Relaxed structures: Cu11Sb3 with Au on 11 of 22 Cu sites and Zn on 3 of 6 Sb sites

The cell and atoms relaxed within their starting symmetry. The learned potential PET-MAD chose the sites of any additives.

The crystal (Au11Cu11Sb3Zn3), relaxed in r2SCAN:
28
Lattice="6.649 -0.1442 0.0113 0.5805 6.6739 0.006 1.8257 1.6377 9.8178" pbc="T T T"
Zn 4.452 0.877 0.017
Au 4.373 3.424 0.11
Cu 2.386 2.09 1.273
Au 6.029 5.387 1.322
Au 3.315 6.073 1.502
Cu 6.39 2.663 1.621
Zn 4.308 3.882 2.849
Sb 0.63 0.683 2.905
Au 4.372 1.295 2.946
Au 1.681 4.108 3
Au 6.014 5.426 4.205
Cu 3.314 6.07 4.192
Cu 6.313 2.686 4.301
Cu 2.31 2.016 4.492
Au 4.06 3.697 5.549
Cu 4.527 1.055 5.609
Cu 1.499 4.376 5.593
Cu 7.758 7.111 5.607
Au 3.149 6.197 6.791
Zn 2.427 2.208 7.007
Au 6.501 2.584 6.964
Sb 6.088 5.472 7.021
Cu 8.26 4.366 8.197
Cu 4.22 3.781 8.346
Cu 7.83 7.084 8.43
Au 5.114 7.831 8.404
Au 2.234 2.46 9.649
Sb 3.316 5.914 9.776
